Relaxed structures from a DFT study of the gas-phase silylation Al(CH3)2Cl + SiH4 → Al(SiH3)(CH3)2 + HCl

They can include metastable forms and fragments. Learned potentials proposed many of the starting structures.

The products' complex (1 Al, 2 C, 1 Cl, 10 H and 1 Si atoms, singlet), relaxed in ωB97X-D3(BJ):
15
pbc="F F F"
Al -0.324 -0.04 0.154
C -0.753 1.086 1.694
H -0.963 0.493 2.601
H -1.659 1.684 1.486
H 0.051 1.801 1.935
C -1.293 -1.7 -0.204
H -1.502 -2.271 0.717
H -0.755 -2.366 -0.899
H -2.27 -1.476 -0.669
Cl 1.921 -1.11 1.089
Si 0.972 0.959 -1.685
H 2.419 0.549 -1.533
H 1.012 2.451 -1.718
H 0.603 0.509 -3.06
H 2.54 -0.568 0.093
